Relaxed structures: CuMn2Se4

One point defect at a time was put into CuMn2Se4: Mn-on-Cu antisite; Se-on-Cu antisite. The perfect cell has 28 atoms. Its lattice was held, and the atoms relaxed.

CuMn2Se4 (Fd-3m), spin-polarized, relaxed in r2SCAN:
{"group": "Fd-3m", "origin": 2, "cell": {"a": 10.456}, "sites": [["Cu", "8a", 0.125, 0.125, 0.125], ["Mn", "16d", 0, 0, 0.5], ["Se", "32e", 0.0065, 0.0065, 0.7435]]}

CuMn2Se4 (Fd-3m), spin-polarized, relaxed in PBEsol:
{"group": "Fd-3m", "origin": 2, "cell": {"a": 10.094}, "sites": [["Cu", "8b", 0.125, 0.125, 0.625], ["Mn", "16c", 0, 0, 0], ["Se", "32e", 0.0086, 0.0086, 0.2414]]}

A neutral Mn-on-Cu antisite in CuMn2Se4 (Fd-3m), 28-atom cell, spin-polarized, relaxed in r2SCAN:
{"group": "P-4m2", "cell": {"a": 7.393, "c": 10.456}, "sites": [["Cu", "1c", 0.5, 0.5, 0.5], ["Cu", "2g", 0, 0.5, 0.7484], ["Mn", "1a", 0, 0, 0], ["Mn", "4j", 0, 0.251, 0.3795], ["Mn", "4k", 0.2572, 0.5, 0.1265], ["Se", "4j", 0, 0.2366, 0.6196], ["Se", "4j", 0, 0.2687, 0.1362], ["Se", "4k", 0.2379, 0.5, 0.3709], ["Se", "4k", 0.2599, 0.5, 0.8814]]}

A neutral Mn-on-Cu antisite in CuMn2Se4 (Fd-3m), 28-atom cell, spin-polarized, relaxed in PBEsol:
{"group": "P-4m2", "cell": {"a": 7.138, "c": 10.094}, "sites": [["Cu", "1c", 0.5, 0.5, 0.5], ["Cu", "2g", 0, 0.5, 0.7504], ["Mn", "1a", 0, 0, 0], ["Mn", "4j", 0, 0.2509, 0.3777], ["Mn", "4k", 0.2542, 0.5, 0.1258], ["Se", "4j", 0, 0.2326, 0.6172], ["Se", "4j", 0, 0.2701, 0.1354], ["Se", "4k", 0.2334, 0.5, 0.3669], ["Se", "4k", 0.2667, 0.5, 0.8841]]}

A neutral Se-on-Cu antisite in CuMn2Se4 (Fd-3m), 28-atom cell, spin-polarized, relaxed in r2SCAN:
28
Lattice="0 -5.2278 -5.2278 0 -5.2278 5.2278 -10.4556 0 0" pbc="T T T"
Se -1.154 -4.175 -4.05
Se -9.246 -6.494 -3.941
Mn -9.08 -3.948 -3.917
Mn -1.341 -6.679 -3.755
Se -3.892 -6.587 -3.848
Se -6.581 -3.871 -3.809
Cu -7.856 -7.837 -2.597
Se -3.877 -9.054 -1.381
Se -9.092 -3.845 -1.362
Mn -1.282 -9.093 -1.342
Se -1.437 -6.581 -1.275
Mn -4.012 -6.518 -1.332
Mn -6.58 -3.952 -1.255
Se -6.581 -1.398 -1.336
Mn -9.08 -1.29 -1.259
Se -9.174 -9.207 -1.228
Se -6.547 -6.482 -1.195
Se -4.109 -4.035 -1.172
Se -1.154 -1.157 -1.032
Cu -5.234 -10.423 -0.012
Cu -10.433 -5.207 0
Se -4.207 -6.39 1.183
Mn -6.707 -6.555 1.348
Se -6.547 -4.012 1.275
Mn -4.012 -3.875 1.311
Se -9.181 -6.626 1.419
Se -1.437 -3.932 1.374
Se -2.226 -7.454 2.247

A neutral Se-on-Cu antisite in CuMn2Se4 (Fd-3m), 28-atom cell, spin-polarized, relaxed in PBEsol:
28
Lattice="0 -5.047 -5.047 0 -5.047 5.047 -10.094 0 0" pbc="T T T"
Se -1.074 -4.095 -3.96
Se -8.951 -6.248 -3.826
Mn -8.787 -3.804 -3.783
Se -3.739 -6.4 -3.674
Se -6.398 -3.703 -3.686
Mn -1.32 -6.467 -3.607
Cu -7.575 -7.56 -2.514
Mn -1.24 -8.776 -1.297
Se -3.7 -8.736 -1.338
Mn -3.872 -6.288 -1.255
Se -8.787 -3.682 -1.344
Se -6.398 -1.34 -1.324
Se -8.895 -8.902 -1.172
Se -1.41 -6.389 -1.245
Mn -6.36 -3.781 -1.246
Mn -8.787 -1.243 -1.223
Se -6.297 -6.209 -1.147
Se -3.966 -3.892 -1.135
Se -1.074 -1.067 -0.932
Cu -5.034 -10.078 0.004
Cu -0.003 -5.034 0.007
Se -4.074 -6.139 1.112
Se -6.297 -3.88 1.182
Mn -6.432 -6.313 1.286
Mn -3.872 -3.772 1.261
Se -8.833 -6.419 1.392
Se -1.41 -3.782 1.362
Se -2.119 -7.257 2.23
